Relaxed structures from a DFT study of gaseous XeF; name: xenon monofluoride

They can include metastable forms and fragments. An ion may have rearranged or come apart. Learned potentials proposed many of the starting structures.

The neutral form of XeF (1 F and 1 Xe atoms, doublet), relaxed in ωB97X-D3(BJ):
2
pbc="F F F"
Xe -0.504 1.055 -0.218
F 0.504 -1.055 0.218

The cation of XeF (1 F and 1 Xe atoms, charge +1, singlet), relaxed in ωB97X-D3(BJ):
2
pbc="F F F"
Xe -0.396 0.819 -0.178
F 0.396 -0.819 0.178

The anion of XeF (1 F and 1 Xe atoms, charge -1, singlet), relaxed in ωB97X-D3(BJ):
2
pbc="F F F"
Xe -0.586 1.365 -0.29
F 0.586 -1.365 0.29
